Relaxed crystal structures

Re2Mn3Si (P63/mmc), relaxed in r2SCAN:
{"group": "P6_3/mmc", "cell": {"a": 4.741, "c": 7.656}, "sites": [["Re", "4f", "1/3", "2/3", 0.0693], ["Mn", "6h", 0.8276, 0.6552, 0.25], ["Si", "2a", 0, 0, 0]]}

ReMn2 (P63/mmc), relaxed in r2SCAN:
{"group": "P6_3/mmc", "cell": {"a": 4.729, "c": 7.737}, "sites": [["Re", "4f", "1/3", "2/3", 0.0705], ["Mn", "6h", 0.8262, 0.6524, 0.25], ["Mn", "2a", 0, 0, 0]]}

W2Mn3Os (P63/mmc), relaxed in r2SCAN:
{"group": "P6_3/mmc", "cell": {"a": 4.85, "c": 7.995}, "sites": [["W", "4f", "1/3", "2/3", 0.0713], ["Mn", "6h", 0.8255, 0.651, 0.25], ["Os", "2a", 0, 0, 0]]}

Mn2IrBe3 (P63/mmc), relaxed in r2SCAN:
{"group": "P6_3/mmc", "cell": {"a": 4.634, "c": 7.234}, "sites": [["Mn", "4f", "1/3", "2/3", 0.0592], ["Be", "6h", 0.8288, 0.6576, 0.25], ["Ir", "2a", 0, 0, 0]]}
